Relaxed surfaces of NaKAl2Sb8 (Pmn21)

Miller indices refer to the conventional cell with roughly a = 4.2 Å, b = 10.3 Å, c = 17.5 Å. A slab's termination, or an adsorbate's site, needn't be the most stable one. Unless it was free, the lattice is the bulk crystal's, which may come from another functional.

A (001) slab (4 Al, 2 K, 2 Na and 16 Sb atoms), relaxed in r2SCAN+rVV10 with the first 12 atoms held:
24
Lattice="4.2081 0 0 0 10.2678 0 0 0 32.5175" pbc="T T F"
Sb 0 3.887 12.775
Sb 2.104 1.972 13.141
Sb 2.104 7.152 13.323
Sb 0 9.057 13.802
Al 0 4.483 15.376
Sb 2.104 6.043 15.941
Na 2.104 9.349 16.576
Sb 0 2.144 16.753
Sb 2.104 2.902 18.553
K 0 5.812 18.809
Sb 0 9.369 19.294
Al 2.104 0.608 19.962
Sb 2.104 7.623 7.889
Na 0 10.074 8.071
Sb 0 7.331 9.826
K 2.104 4.531 9.968
Sb 2.104 0.916 10.476
Al 0 9.662 11.182
Sb 2.104 6.459 21.552
Sb 0 8.364 21.959
Sb 0 3.01 22.148
Sb 2.104 1.11 22.632
Al 2.104 5.227 23.887
Sb 0 4.024 24.894

A (110) slab (12 Al, 6 K, 6 Na and 48 Sb atoms), relaxed in r2SCAN+rVV10 with the first 28 atoms held:
72
Lattice="11.0967 0 0 0 17.5922 0 0 0 26.987" pbc="T T F"
Sb 10.528 4.286 11.321
Sb 5.219 0.902 11.419
Sb 0.292 9.699 11.674
Sb 6.08 13.082 11.772
Sb 6.785 4.947 12.061
Sb 7.073 10.439 12.179
K 1.729 1.158 12.263
Al 7.343 2.311 12.29
Al 2.959 15.318 12.767
Sb 3.198 7.087 12.865
Na 8.755 16.517 12.868
Sb 3.51 12.717 12.993
Sb 4.224 4.469 13.285
Sb 9.889 7.898 13.333
Sb 10.788 13.265 13.702
Sb 5.123 16.695 13.654
Sb 0.405 3.921 13.994
Na 6.257 7.721 14.119
Sb 0.718 15.883 14.122
Al 0.956 6.521 14.22
K 2.186 9.954 14.724
Al 7.67 11.107 14.697
Sb 7.939 1.643 14.808
Sb 8.227 13.743 14.926
Sb 8.932 4.286 15.215
Sb 3.624 0.902 15.313
Sb 9.793 9.699 15.568
Sb 4.484 13.082 15.666
Sb 6.911 3.419 7.426
Sb 0.815 10.845 7.966
Sb 9.087 10.618 8.077
Sb 8.32 13.375 8.135
K 3.839 1.576 8.158
Sb 4.771 7.1 8.576
Sb 5.674 12.639 8.892
Al 7.645 1.675 9.138
Sb 0.503 8.214 9.32
Al 4.879 15.103 9.328
Sb 5.392 4.556 9.504
Na 10.357 16.436 9.5
Sb 6.867 16.733 9.889
Na 7.587 7.67 10.042
Sb 2.378 15.56 10.01
Al 2.689 6.683 10.178
Sb 1.264 12.822 10.23
Sb 2.214 4.036 10.36
K 3.837 9.951 10.612
Al 9.246 11.009 10.759
Sb 9.7 13.667 10.809
Sb 9.599 1.61 10.932
Sb 5.413 10.406 16.055
Al 5.766 2.213 16.228
Sb 5.312 4.871 16.178
K 0.079 1.155 16.375
Sb 1.701 12.833 16.627
Sb 2.651 4.026 16.757
Al 1.227 15.479 16.809
Na 7.426 16.466 16.945
Sb 1.538 6.764 16.977
Sb 8.146 7.937 17.098
Na 4.655 7.64 17.487
Sb 9.62 13.352 17.483
Al 10.133 6.307 17.659
Sb 3.413 17.01 17.667
Al 7.367 10.471 17.849
Sb 9.338 3.843 18.095
Sb 10.241 15.896 18.411
K 0.076 10.372 18.829
Sb 5.925 1.822 18.91
Sb 6.692 4.579 18.852
Sb 3.1 2.049 19.021
Sb 8.102 12.215 19.561

A (001) slab (8 Al, 4 K, 4 Na and 32 Sb atoms), relaxed in r2SCAN+rVV10 with the first 24 atoms held:
48
Lattice="8.4163 0 0 0 10.2678 0 0 0 33.1522" pbc="T T F"
Al 2.104 5.785 13.143
Al 6.312 5.785 13.143
Sb 0 4.225 13.708
Sb 4.208 4.225 13.708
Na 0 0.919 14.343
Na 4.208 0.919 14.343
Sb 2.104 8.124 14.52
Sb 6.312 8.124 14.52
Sb 0 7.365 16.32
Sb 4.208 7.365 16.32
K 2.104 4.456 16.576
K 6.312 4.456 16.576
Sb 2.104 0.899 17.061
Sb 6.312 0.899 17.061
Al 0 9.66 17.729
Al 4.208 9.66 17.729
Sb 0 3.887 19.338
Sb 4.208 3.887 19.338
Sb 2.104 1.972 19.704
Sb 6.312 1.972 19.704
Sb 2.104 7.152 19.886
Sb 6.312 7.152 19.886
Sb 0 9.057 20.365
Sb 4.208 9.057 20.365
K 0 5.714 7.868
Sb 4.208 9.291 8.132
Sb 0 9.282 8.24
Al 2.14 10.256 9.425
Al 6.276 10.256 9.425
Sb 2.15 6.184 10.49
Sb 6.267 6.184 10.49
Sb 4.208 8.217 10.842
Sb 0 8.122 10.916
Sb 0 3.204 11.073
Sb 4.208 3.192 11.081
Sb 2.1 1.293 11.702
Sb 6.316 1.293 11.702
Al 4.208 4.558 21.914
Al 0 4.565 21.964
Sb 2.102 6.099 22.549
Sb 6.314 6.099 22.549
Na 2.086 9.571 22.881
Na 6.33 9.571 22.881
Sb 4.208 2.049 23.006
Sb 0 2.106 23.099
Sb 2.131 1.804 24.927
Sb 6.285 1.804 24.927
K 4.208 4.775 25.362

A (011) slab (8 Al, 4 K, 4 Na and 32 Sb atoms), relaxed in r2SCAN+rVV10 with the first 22 atoms held:
48
Lattice="4.2081 0 0 0 20.3695 0 0 0 32.1132" pbc="T T F"
Al 0 1.803 12.152
Sb 2.104 18.632 12.388
Sb 2.104 14.286 12.966
Sb 2.104 4.922 13.422
Sb 2.104 2.101 13.784
Na 0 11.743 14.112
Sb 0 15.66 14.37
Al 0 8.049 14.5
K 0 19.878 15.03
Sb 0 5.469 15.309
Sb 2.104 9.386 15.465
Sb 0 13.958 16.648
Sb 2.104 17.779 16.914
Na 2.104 3.22 16.959
Sb 2.104 7.644 17.724
Al 2.104 15.232 17.71
Sb 0 0.883 18.346
K 2.104 11.597 18.293
Sb 0 18.428 18.752
Sb 0 8.925 19.194
Sb 0 4.611 19.694
Al 2.104 1.065 19.984
Sb 2.104 12.58 7.768
K 2.104 5.725 8.568
Sb 2.104 1.94 8.769
Na 2.104 18.614 8.808
Sb 0 8.554 8.851
Al 2.104 10.236 9.069
Sb 0 16.088 9.445
Sb 0 13.243 9.615
Sb 0 3.396 10.023
Sb 0 19.859 10.855
Al 2.104 16.233 11.121
Sb 0 8.662 11.755
Sb 2.104 10.607 11.775
Sb 2.104 15.165 20.416
Sb 0 13.236 20.676
Al 0 6.973 21.019
Sb 2.104 3.405 21.253
Sb 2.104 19.579 21.963
Sb 2.104 10.149 22.348
Sb 2.104 7.301 22.639
Na 0 16.84 22.694
Sb 0 0.83 22.965
Al 0 13.319 23.422
K 0 4.679 23.764
Sb 2.104 14.812 24.082
Sb 0 10.724 24.207

A (011) slab (8 Al, 4 K, 4 Na and 32 Sb atoms), relaxed in r2SCAN+rVV10 with the first 22 atoms held:
48
Lattice="4.2081 0 0 0 20.3695 0 0 0 32.1132" pbc="T T F"
Al 0 1.803 12.152
Sb 2.104 18.632 12.388
Sb 2.104 14.286 12.966
Sb 2.104 4.922 13.422
Sb 2.104 2.101 13.784
Na 0 11.743 14.112
Sb 0 15.66 14.37
Al 0 8.049 14.5
K 0 19.878 15.03
Sb 0 5.469 15.309
Sb 2.104 9.386 15.465
Sb 0 13.958 16.648
Sb 2.104 17.779 16.914
Na 2.104 3.22 16.959
Sb 2.104 7.644 17.724
Al 2.104 15.232 17.71
Sb 0 0.883 18.346
K 2.104 11.597 18.293
Sb 0 18.428 18.752
Sb 0 8.925 19.194
Sb 0 4.611 19.694
Al 2.104 1.065 19.984
Sb 2.104 12.577 7.782
K 2.104 5.736 8.549
Sb 2.104 1.924 8.803
Sb 0 8.553 8.797
Na 2.104 18.602 8.812
Al 2.104 10.215 9.053
Sb 0 16.076 9.452
Sb 0 13.229 9.631
Sb 0 3.406 10.03
Sb 0 19.862 10.851
Al 2.104 16.241 11.121
Sb 0 8.608 11.746
Sb 2.104 10.553 11.766
Sb 2.104 15.022 20.483
Sb 0 13.086 20.588
Al 0 6.982 21.027
Sb 2.104 3.394 21.258
Sb 2.104 19.619 21.959
Sb 2.104 10.181 22.423
Sb 2.104 7.319 22.664
Sb 0 0.72 23.188
Na 0 17.405 23.227
Al 0 13.329 23.289
Sb 2.104 14.962 23.649
K 0 4.627 23.749
Sb 0 10.807 24.286

A (013) slab (12 Al, 6 K, 6 Na and 48 Sb atoms), relaxed in r2SCAN+rVV10 with the first 30 atoms held:
72
Lattice="4.2081 0 0 0 35.4731 0 0 0 30.6515" pbc="T T F"
Sb 0 31.265 12.141
Al 2.104 32.9 12.424
Na 2.104 13.205 12.687
K 0 9.026 12.872
Al 0 25.075 13.235
Sb 2.104 26.715 13.403
Sb 2.104 3.152 13.88
Sb 2.104 21.827 13.865
Al 0 18.491 14.324
Sb 0 5.044 14.41
Sb 0 15.777 14.36
K 2.104 30.043 14.746
Sb 2.104 34.248 14.779
Sb 0 11.875 15.057
Sb 0 23.244 15.225
Sb 2.104 8.15 15.553
Sb 2.104 19.565 15.588
Sb 0 32.697 15.966
Na 0 1.522 16.144
Sb 2.104 26.335 16.23
Sb 2.104 15.543 16.299
Al 2.104 12.852 16.384
Sb 0 9.632 16.82
Sb 0 28.18 16.862
Sb 0 4.708 17.233
Al 2.104 6.343 17.516
Na 2.104 22.122 17.779
K 0 17.943 17.964
Al 0 33.991 18.327
Sb 2.104 0.158 18.495
K 0 0.019 7.987
Sb 2.104 17.931 8.279
Sb 2.104 12.812 8.582
Sb 2.104 29.328 8.672
Al 0 16.459 8.827
Sb 0 6.765 9.111
Sb 0 31.134 9.285
Al 0 9.418 9.401
Sb 2.104 25.533 9.429
K 2.104 21.423 9.735
Sb 0 2.932 9.916
Sb 0 14.157 10.085
Sb 2.104 10.653 10.408
Sb 2.104 34.74 10.525
Sb 0 24.134 10.71
Sb 2.104 6.64 11.075
Na 0 28.073 11.094
Al 2.104 3.901 11.242
Sb 2.104 17.522 11.161
Sb 0 0.771 11.763
Sb 0 19.433 11.819
Sb 2.104 12.017 18.929
Sb 2.104 30.614 18.891
Al 0 27.426 19.459
Sb 0 13.935 19.572
Sb 0 24.681 19.573
Sb 2.104 7.575 19.897
K 2.104 3.507 20.085
Sb 0 20.767 20.149
Sb 0 32.1 20.193
Na 0 9.979 20.567
Sb 2.104 28.442 20.749
Sb 2.104 17.218 20.806
Al 2.104 22.016 21.144
Sb 0 6.41 21.391
Sb 2.104 35.315 21.371
Sb 2.104 24.635 21.552
Al 2.104 14.909 22.06
Sb 0 18.72 22.134
Sb 0 1.463 22.317
Na 2.104 31.182 22.282
Sb 0 13.371 22.415

A (013) slab (12 Al, 6 K, 6 Na and 48 Sb atoms), relaxed in r2SCAN+rVV10 with the first 30 atoms held:
72
Lattice="4.2081 0 0 0 35.4731 0 0 0 30.6515" pbc="T T F"
Sb 0 31.265 12.141
Al 2.104 32.9 12.424
Na 2.104 13.205 12.687
K 0 9.026 12.872
Al 0 25.075 13.235
Sb 2.104 26.715 13.403
Sb 2.104 3.152 13.88
Sb 2.104 21.827 13.865
Al 0 18.491 14.324
Sb 0 5.044 14.41
Sb 0 15.777 14.36
K 2.104 30.043 14.746
Sb 2.104 34.248 14.779
Sb 0 11.875 15.057
Sb 0 23.244 15.225
Sb 2.104 8.15 15.553
Sb 2.104 19.565 15.588
Sb 0 32.697 15.966
Na 0 1.522 16.144
Sb 2.104 26.335 16.23
Sb 2.104 15.543 16.299
Al 2.104 12.852 16.384
Sb 0 9.632 16.82
Sb 0 28.18 16.862
Sb 0 4.708 17.233
Al 2.104 6.343 17.516
Na 2.104 22.122 17.779
K 0 17.943 17.964
Al 0 33.991 18.327
Sb 2.104 0.158 18.495
K 0 35.39 7.99
Sb 2.104 17.935 8.278
Sb 2.104 12.85 8.574
Sb 2.104 29.457 8.641
Al 0 16.479 8.866
Sb 0 6.714 9.089
Sb 0 31.257 9.279
Al 0 9.353 9.396
Sb 2.104 25.539 9.462
K 2.104 21.43 9.727
Sb 0 2.906 9.906
Sb 0 14.156 10.098
Sb 2.104 10.636 10.346
Sb 2.104 34.743 10.535
Sb 0 24.111 10.719
Na 0 28.104 11.041
Sb 2.104 6.622 11.058
Al 2.104 3.877 11.237
Sb 2.104 17.534 11.165
Sb 0 0.768 11.777
Sb 0 19.45 11.826
Sb 2.104 12.011 18.926
Sb 2.104 30.622 18.898
Al 0 27.44 19.46
Sb 0 13.931 19.567
Sb 0 24.69 19.583
Sb 2.104 7.586 19.889
K 2.104 3.503 20.104
Sb 0 20.767 20.183
Sb 0 32.108 20.201
Na 0 9.97 20.58
Sb 2.104 17.212 20.804
Sb 2.104 28.451 20.757
Al 2.104 22.049 21.142
Sb 0 6.425 21.388
Sb 2.104 35.286 21.371
Sb 2.104 24.657 21.567
Al 2.104 14.896 22.05
Sb 0 18.694 22.147
Sb 0 1.432 22.327
Na 2.104 31.198 22.288
Sb 0 13.361 22.41
